Relaxed structures: Fm-3m CaF2(111) on Pnma SrY2O4(100)

6 cells of CaF2(111) on 2 of SrY2O4(100), with [1-21] along [010]; the film is strained by +3.3% and +2.4% in the plane and −2.7% along its normal. The learned potential PET-MAD placed the film on the substrate, for up to three pairs of terminations. DFT then relaxed up to 6 Å on each side of the interface, with the rest of the substrate held and the rest of the film rigid, and the same atoms of each slab alone.

The interface (36 Ca, 72 F, 64 O, 16 Sr and 32 Y atoms), relaxed in r2SCAN+rVV10:
220
Lattice="6.8076 0 0 0 11.8885 0 0 0 51.2" pbc="T T F"
Sr 2.556 1.918 6.644
Sr 5.96 1.918 6.644
O 0.852 3.631 6.882
O 4.256 3.631 6.882
O 0.85 0.224 7.547
O 4.254 0.224 7.547
Y 2.552 4.655 8.102
Y 5.955 4.655 8.102
O 2.553 6.804 8.259
O 5.957 6.804 8.259
Y 2.554 10.604 8.266
Y 5.958 10.604 8.266
O 0.852 9.457 8.883
O 4.256 9.457 8.883
O 2.553 2.528 9.08
O 5.957 2.528 9.08
Y 0.852 7.282 9.542
Y 4.255 7.282 9.542
Y 0.852 1.358 9.737
Y 4.256 1.358 9.737
O 0.851 4.969 9.675
O 4.255 4.969 9.675
O 2.551 11.655 10.152
O 5.955 11.655 10.152
O 2.553 8.057 11.058
O 5.957 8.057 11.058
Sr 2.554 4.231 11.424
Sr 5.958 4.231 11.424
Sr 0.851 10.018 11.432
Sr 4.255 10.018 11.432
O 0.851 2.064 11.821
O 4.255 2.064 11.821
O 0.851 5.712 12.672
O 4.255 5.712 12.672
Y 2.553 1.329 13.162
Y 5.957 1.329 13.162
Y 2.553 7.259 13.168
Y 5.957 7.259 13.168
O 2.553 10.966 13.189
O 5.957 10.966 13.189
O 0.851 8.517 13.791
O 4.255 8.517 13.791
O 2.553 3.371 14.089
O 5.957 3.371 14.089
O 0.851 0.922 14.691
O 4.255 0.922 14.691
Y 0.851 4.63 14.713
Y 4.255 4.63 14.713
Y 0.851 10.559 14.719
Y 4.255 10.559 14.719
O 2.553 6.177 15.209
O 5.957 6.177 15.209
O 2.553 9.801 16.062
O 5.957 9.801 16.062
Sr 0.851 7.727 16.425
Sr 4.255 7.727 16.425
Sr 2.553 1.783 16.471
Sr 5.957 1.783 16.471
O 0.851 3.857 16.833
O 4.255 3.857 16.833
O 0.851 0.233 17.687
O 4.255 0.233 17.687
Y 2.553 4.615 18.177
Y 5.957 4.615 18.177
O 2.553 6.867 18.205
O 5.957 6.867 18.205
Y 2.553 10.574 18.183
Y 5.957 10.574 18.183
O 0.851 9.315 18.807
O 4.255 9.315 18.807
O 2.553 2.573 19.104
O 5.957 2.573 19.104
Y 0.851 1.315 19.728
Y 4.255 1.315 19.728
O 0.851 5.022 19.706
O 4.255 5.022 19.706
Y 0.851 7.273 19.734
Y 4.255 7.273 19.734
O 2.553 11.656 20.224
O 5.957 11.656 20.224
O 2.558 8.059 21.056
O 5.95 8.055 21.062
Sr 0.845 10.162 21.45
Sr 4.246 10.177 21.436
Sr 2.559 4.079 21.463
Sr 5.958 4.09 21.458
O 0.856 2.076 21.872
O 4.242 2.072 21.874
O 0.849 5.743 22.709
O 4.258 5.723 22.704
Y 2.569 7.257 23.109
Y 5.934 7.261 23.107
O 2.528 10.942 23.273
O 5.93 10.941 23.256
Y 2.548 1.365 23.399
Y 5.939 1.368 23.37
O 0.842 8.518 23.781
O 4.245 8.488 23.857
O 2.559 3.514 24.024
O 5.963 3.529 23.958
O 0.828 0.893 24.714
O 4.261 0.855 24.746
Y 0.852 4.637 24.662
Y 4.271 4.608 24.715
Y 0.805 10.65 24.762
Y 4.222 10.583 24.762
O 2.589 6.262 25.219
O 5.935 6.217 25.256
Sr 0.849 7.785 26.019
O 5.918 9.696 26.186
Sr 4.299 7.718 26.271
O 2.478 9.882 26.261
F 4.631 3.72 26.844
F 0.962 4.638 26.922
F 3.069 1.479 28.122
F 3.764 5.961 28.162
F 6.627 7.352 28.189
Ca 2.395 11.184 28.181
Ca 5.393 1.563 28.276
Ca 2.467 3.644 28.337
Ca 5.955 4.992 28.344
F 0.223 11.808 28.261
Ca 5.943 9.775 28.447
F 3.958 8.632 28.658
F 0.306 2.901 28.774
Ca 2.151 7.345 28.88
F 4.511 11.386 29.091
F 1.28 9.389 29.223
F 4.531 3.467 29.342
F 1.294 5.401 29.386
F 5.694 1.421 30.716
F 5.696 5.557 30.688
F 2.236 11.488 30.674
F 2.278 3.376 30.806
F 5.753 9.408 30.782
F 2.364 7.435 31.009
Ca 1.11 1.5 31.465
Ca 4.53 3.434 31.544
Ca 4.53 11.427 31.467
Ca 1.14 5.366 31.595
Ca 4.645 7.458 31.557
Ca 1.178 9.508 31.56
F 3.427 1.459 32.278
F 6.786 3.465 32.268
F 3.455 5.416 32.275
F 0.039 7.437 32.284
F 3.446 9.481 32.254
F 0.022 11.407 32.273
F 1.151 1.49 33.847
F 4.555 3.471 33.847
F 1.151 5.452 33.847
F 4.555 7.434 33.847
F 1.151 9.415 33.847
F 4.555 11.397 33.847
Ca 3.421 1.49 34.581
Ca 0.017 3.471 34.581
Ca 3.421 5.453 34.581
Ca 0.017 7.434 34.581
Ca 3.421 9.415 34.581
Ca 0.017 11.397 34.581
F 5.691 1.488 35.315
F 2.287 3.47 35.315
F 5.691 5.451 35.315
F 2.287 7.432 35.315
F 5.691 9.414 35.315
F 2.287 11.395 35.315
F 3.421 1.49 36.896
F 0.017 3.471 36.896
F 3.421 5.452 36.896
F 0.017 7.434 36.896
F 3.421 9.415 36.896
F 0.017 11.397 36.896
Ca 5.69 1.49 37.63
Ca 2.286 3.471 37.63
Ca 5.69 5.453 37.63
Ca 2.286 7.434 37.63
Ca 5.69 9.415 37.63
Ca 2.286 11.397 37.63
F 1.152 1.488 38.363
F 4.556 3.47 38.363
F 1.152 5.451 38.363
F 4.556 7.432 38.363
F 1.152 9.414 38.363
F 4.556 11.395 38.363
F 5.685 1.487 39.946
F 2.281 3.468 39.946
F 5.685 5.45 39.946
F 2.281 7.431 39.946
F 5.685 9.413 39.946
F 2.281 11.394 39.946
Ca 1.143 1.488 40.683
Ca 4.547 3.469 40.683
Ca 1.143 5.451 40.683
Ca 4.547 7.432 40.683
Ca 1.143 9.414 40.683
Ca 4.547 11.395 40.683
F 3.416 1.486 41.424
F 0.012 3.467 41.424
F 3.416 5.449 41.424
F 0.012 7.43 41.424
F 3.416 9.412 41.424
F 0.012 11.393 41.424
F 1.141 1.486 42.975
F 4.545 3.467 42.975
F 1.141 5.448 42.975
F 4.545 7.43 42.975
F 1.141 9.411 42.975
F 4.545 11.393 42.975
Ca 3.409 1.484 43.723
Ca 0.005 3.465 43.723
Ca 3.409 5.446 43.723
Ca 0.005 7.428 43.723
Ca 3.409 9.409 43.723
Ca 0.005 11.391 43.723
F 5.676 1.485 44.481
F 2.272 3.466 44.481
F 5.676 5.448 44.481
F 2.272 7.429 44.481
F 5.676 9.411 44.481
F 2.272 11.392 44.481

The strained slab of Fm-3m CaF2(111) alone (36 Ca and 72 F atoms), relaxed in r2SCAN+rVV10:
108
Lattice="6.8076 0 0 0 11.8885 0 0 0 30.24" pbc="T T F"
F 3.438 1.469 6.746
F 0.034 3.45 6.746
F 3.438 5.432 6.746
F 0.034 7.413 6.746
F 3.438 9.395 6.746
F 0.034 11.376 6.746
Ca 5.702 1.468 7.504
Ca 2.298 3.449 7.504
Ca 5.702 5.43 7.504
Ca 2.298 7.412 7.504
Ca 5.702 9.393 7.504
Ca 2.298 11.375 7.504
F 1.164 1.466 8.249
F 4.568 3.448 8.249
F 1.164 5.429 8.249
F 4.568 7.411 8.249
F 1.164 9.392 8.249
F 4.568 11.374 8.249
F 5.693 1.467 9.803
F 2.289 3.448 9.803
F 5.693 5.43 9.803
F 2.289 7.411 9.803
F 5.693 9.393 9.803
F 2.289 11.374 9.803
Ca 1.153 1.466 10.542
Ca 4.556 3.448 10.542
Ca 1.153 5.429 10.542
Ca 4.556 7.41 10.542
Ca 1.153 9.392 10.542
Ca 4.556 11.373 10.542
F 3.422 1.466 11.278
F 0.018 3.447 11.278
F 3.422 5.429 11.278
F 0.018 7.41 11.278
F 3.422 9.392 11.278
F 0.018 11.373 11.278
F 1.146 1.466 12.86
F 4.55 3.448 12.86
F 1.146 5.429 12.86
F 4.55 7.411 12.86
F 1.146 9.392 12.86
F 4.55 11.373 12.86
Ca 3.415 1.466 13.594
Ca 0.012 3.448 13.594
Ca 3.415 5.429 13.594
Ca 0.012 7.411 13.594
Ca 3.415 9.392 13.594
Ca 0.012 11.373 13.594
F 5.685 1.465 14.328
F 2.281 3.446 14.328
F 5.685 5.428 14.328
F 2.281 7.409 14.328
F 5.685 9.39 14.328
F 2.281 11.372 14.328
F 3.415 1.466 15.909
F 0.011 3.448 15.909
F 3.415 5.429 15.909
F 0.011 7.411 15.909
F 3.415 9.392 15.909
F 0.011 11.373 15.909
Ca 5.684 1.466 16.643
Ca 2.281 3.448 16.643
Ca 5.684 5.429 16.643
Ca 2.281 7.411 16.643
Ca 5.684 9.392 16.643
Ca 2.281 11.373 16.643
F 1.146 1.465 17.377
F 4.55 3.446 17.377
F 1.146 5.428 17.377
F 4.55 7.409 17.377
F 1.146 9.39 17.377
F 4.55 11.372 17.377
F 5.679 1.464 18.959
F 2.276 3.445 18.959
F 5.679 5.426 18.959
F 2.276 7.408 18.959
F 5.679 9.389 18.959
F 2.276 11.371 18.959
Ca 1.138 1.465 19.697
Ca 4.541 3.446 19.697
Ca 1.138 5.428 19.697
Ca 4.541 7.409 19.697
Ca 1.138 9.39 19.697
Ca 4.541 11.372 19.697
F 3.41 1.462 20.437
F 0.006 3.444 20.437
F 3.41 5.425 20.437
F 0.006 7.407 20.437
F 3.41 9.388 20.437
F 0.006 11.37 20.437
F 1.135 1.462 21.988
F 4.539 3.443 21.988
F 1.135 5.425 21.988
F 4.539 7.406 21.988
F 1.135 9.388 21.988
F 4.539 11.369 21.988
Ca 3.403 1.46 22.736
Ca 6.807 3.442 22.736
Ca 3.403 5.423 22.736
Ca 6.807 7.404 22.736
Ca 3.403 9.386 22.736
Ca 6.807 11.367 22.736
F 5.671 1.462 23.494
F 2.267 3.443 23.494
F 5.671 5.425 23.494
F 2.267 7.406 23.494
F 5.671 9.387 23.494
F 2.267 11.369 23.494
